Relaxed structures from a DFT study of a free-standing (100) film of 6 cation layers cut from polar orthorhombic (Pca21) Hf0.5Zr0.5O2; polar axis c, Hf and Zr in alternate planes, at -1.5% biaxial strain, bare

They can include metastable forms, forms that only their symmetry keeps from distorting, and reference structures, such as a clean host or a free molecule. Many lattices were held, and may come from another functional. Learned potentials proposed many of the starting structures, and made any amorphous part.

A bulk crystal (Hf0.5Zr0.5O2), relaxed in r2SCAN+rVV10 with the lattice of the film's plane held:
{"group": "Pc", "cell": {"a": 4.986, "b": 4.963, "c": 5.303, "beta": 90.14}, "sites": [["Hf", "2a", 0.2416, 0.27, 0.535], ["O", "2a", 0.1176, 0.0751, 0.8697], ["O", "2a", 0.4894, 0.4559, 0.2652], ["O", "2a", 0.6151, 0.0806, 0.624], ["O", "2a", 0.9927, 0.4562, 0.2377], ["Zr", "2a", 0.7416, 0.2681, 0.9684]]}

A film (6 Hf, 24 O and 6 Zr atoms), relaxed in r2SCAN+rVV10:
36
Lattice="4.9631 0 0 0 4.9855 0 0 0 29.5" pbc="T T F"
O 2.459 2.419 7.015
O 0.006 0.144 7.185
Zr 1.278 3.725 7.924
Hf 3.672 1.285 8.169
O 4.748 2.837 8.827
O 2.365 4.956 9.115
O 2.375 2.454 9.642
O 4.714 0.43 9.964
Zr 3.681 3.715 10.584
Hf 1.336 1.223 10.901
O 0.348 2.958 11.47
O 2.671 4.952 11.917
O 2.679 2.445 12.247
O 0.334 0.496 12.67
Zr 1.33 3.689 13.251
Hf 3.646 1.195 13.58
O 4.625 2.978 14.118
O 2.307 4.937 14.618
O 2.307 2.427 14.894
O 4.651 0.491 15.337
Zr 3.662 3.68 15.915
Hf 1.347 1.175 16.245
O 0.357 2.949 16.791
O 2.686 4.926 17.263
O 2.672 2.413 17.597
O 0.325 0.436 17.982
Zr 1.32 3.679 18.599
Hf 3.669 1.168 18.904
O 4.718 2.835 19.516
O 2.357 4.92 19.866
O 2.392 2.405 20.388
O 4.752 0.276 20.624
Zr 3.694 3.716 21.368
Hf 1.301 1.154 21.505
O 0.075 2.562 22.286
O 2.472 4.893 22.485

A film (6 Hf, 24 O and 6 Zr atoms), relaxed in r2SCAN+rVV10:
36
Lattice="4.9631 0 0 0 4.9855 0 0 0 29.5" pbc="T T F"
O 2.436 2.427 7.007
O 0.043 0.094 7.195
Hf 1.27 3.679 7.986
Zr 3.661 1.244 8.116
O 4.713 2.796 8.832
O 2.353 4.932 9.121
O 2.32 2.444 9.633
O 4.71 0.374 9.964
Zr 3.659 3.675 10.585
Hf 1.316 1.188 10.903
O 0.322 2.916 11.479
O 2.652 4.919 11.917
O 2.66 2.411 12.245
O 0.316 0.462 12.673
Zr 1.315 3.659 13.252
Hf 3.631 1.168 13.583
O 4.609 2.95 14.124
O 2.29 4.912 14.619
O 2.291 2.402 14.899
O 4.635 0.465 15.341
Zr 3.645 3.657 15.919
Hf 1.329 1.152 16.249
O 0.338 2.924 16.797
O 2.667 4.903 17.268
O 2.653 2.39 17.605
O 0.305 0.412 17.988
Zr 1.3 3.656 18.605
Hf 3.65 1.144 18.912
O 4.7 2.809 19.525
O 2.336 4.897 19.873
O 2.371 2.38 20.396
O 4.729 0.25 20.632
Zr 3.669 3.689 21.378
Hf 1.277 1.129 21.512
O 0.051 2.536 22.295
O 2.447 4.867 22.493
